Relaxed crystal structures

Ca2FeO3Br (P4/nmm), relaxed in r2SCAN+rVV10:
{"group": "P4/nmm", "origin": 2, "cell": {"a": 3.808, "c": 14.771}, "sites": [["Ca", "2c", 0.25, 0.25, 0.0874], ["Ca", "2c", 0.25, 0.25, 0.3133], ["Fe", "2c", 0.25, 0.25, 0.8094], ["O", "2c", 0.25, 0.25, 0.937], ["O", "4f", 0.75, 0.25, 0.2137], ["Br", "2c", 0.25, 0.25, 0.593]]}

Sr2FeO3Br (P4/nmm), relaxed in r2SCAN+rVV10:
{"group": "P4/nmm", "origin": 2, "cell": {"a": 3.913, "c": 15.221}, "sites": [["Sr", "2c", 0.25, 0.25, 0.0906], ["Sr", "2c", 0.25, 0.25, 0.3225], ["Fe", "2c", 0.25, 0.25, 0.8061], ["O", "2c", 0.25, 0.25, 0.9301], ["O", "4f", 0.75, 0.25, 0.2158], ["Br", "2c", 0.25, 0.25, 0.5852]]}

Sr2FeO3Cl (P4/nmm), relaxed in r2SCAN+rVV10:
{"group": "P4/nmm", "origin": 2, "cell": {"a": 3.902, "c": 14.284}, "sites": [["Sr", "2c", 0.25, 0.25, 0.0966], ["Sr", "2c", 0.25, 0.25, 0.3447], ["Fe", "2c", 0.25, 0.25, 0.7932], ["O", "2c", 0.25, 0.25, 0.9255], ["O", "4f", 0.75, 0.25, 0.2306], ["Cl", "2c", 0.25, 0.25, 0.5745]]}

Sr2RuO3Cl (P4/nmm), relaxed in r2SCAN+rVV10:
{"group": "P4/nmm", "origin": 2, "cell": {"a": 4.003, "c": 13.786}, "sites": [["Sr", "2c", 0.25, 0.25, 0.0962], ["Sr", "2c", 0.25, 0.25, 0.3453], ["Ru", "2c", 0.25, 0.25, 0.7798], ["O", "2c", 0.25, 0.25, 0.924], ["O", "4f", 0.75, 0.25, 0.2331], ["Cl", "2c", 0.25, 0.25, 0.5781]]}

Ba2RuO3I (P4/nmm), relaxed in r2SCAN+rVV10:
{"group": "P4/nmm", "origin": 2, "cell": {"a": 4.106, "c": 16.894}, "sites": [["Ba", "2c", 0.25, 0.25, 0.0834], ["Ba", "2c", 0.25, 0.25, 0.3021], ["Ru", "2c", 0.25, 0.25, 0.812], ["O", "2c", 0.25, 0.25, 0.93], ["O", "4f", 0.75, 0.25, 0.1994], ["I", "2c", 0.25, 0.25, 0.5906]]}

Ca2RuO3Cl (Pmc21), relaxed in r2SCAN+rVV10:
{"group": "Pmc2_1", "cell": {"a": 3.238, "b": 6.047, "c": 10.047}, "sites": [["Ca", "2b", 0.5, 0.8433, 0.307], ["Ca", "2b", 0.5, 0.6345, 0.7117], ["Ru", "2a", 0, 0.6988, -0.009], ["O", "2b", 0.5, 0.504, 0.9479], ["O", "2a", 0, 0.6328, 0.1943], ["O", "2a", 0, 0.8599, 0.8102], ["Cl", "2b", 0.5, -0.0027, 0.0526]]}

Ca2RuO3Cl (Pc), relaxed in r2SCAN+rVV10:
{"group": "Pc", "cell": {"a": 6.931, "b": 5.7, "c": 5.573, "beta": 115.28}, "sites": [["Ca", "2a", 0.247, 0.7118, 0.669], ["Ca", "2a", 0.7055, 0.6947, 0.335], ["Ru", "2a", 0.042, 0.7577, 0.0253], ["O", "2a", 0.1082, 0.9784, 0.3306], ["O", "2a", 0.9568, 0.5145, 0.7175], ["O", "2a", 0.3555, 0.6626, 0.1457], ["Cl", "2a", 0.6581, 0.8302, 0.8179]]}

Sr2RuO3Br (Pmc21), relaxed in r2SCAN+rVV10:
{"group": "Pmc2_1", "cell": {"a": 3.388, "b": 6.452, "c": 10.632}, "sites": [["Sr", "2b", 0.5, 0.8322, 0.307], ["Sr", "2b", 0.5, 0.6365, 0.706], ["Ru", "2a", 0, 0.6922, 0.985], ["O", "2b", 0.5, 0.512, 0.944], ["O", "2a", 0, 0.6339, 0.1806], ["O", "2a", 0, 0.8534, 0.8167], ["Br", "2b", 0.5, 0.9827, 0.0506]]}

Ca2RuO3Cl (Cmcm), relaxed in r2SCAN+rVV10:
{"group": "Cmcm", "cell": {"a": 10.057, "b": 6.415, "c": 6.502}, "sites": [["Ca", "8g", 0.2862, 0.2252, 0.25], ["Ru", "4a", 0, 0, 0], ["O", "4c", 0, 0.8148, 0.25], ["O", "8e", 0.2081, 0, 0], ["Cl", "4c", 0, 0.2869, 0.25]]}

Ca2RuO3I (Cmcm), relaxed in r2SCAN+rVV10:
{"group": "Cmcm", "cell": {"a": 10.506, "b": 6.488, "c": 6.51}, "sites": [["Ca", "8g", 0.2932, 0.2258, 0.25], ["Ru", "4a", 0, 0, 0], ["O", "4c", 0, 0.8202, 0.25], ["O", "8e", 0.202, 0, 0], ["I", "4c", 0, 0.3335, 0.25]]}

Ca2RuO3Br (Cmcm), relaxed in r2SCAN+rVV10:
{"group": "Cmcm", "cell": {"a": 10.253, "b": 6.41, "c": 6.486}, "sites": [["Ca", "8g", 0.2903, 0.2225, 0.25], ["Ru", "4a", 0, 0, 0], ["O", "4c", 0, 0.8162, 0.25], ["O", "8e", 0.2048, 0, 0], ["Br", "4c", 0, 0.3145, 0.25]]}
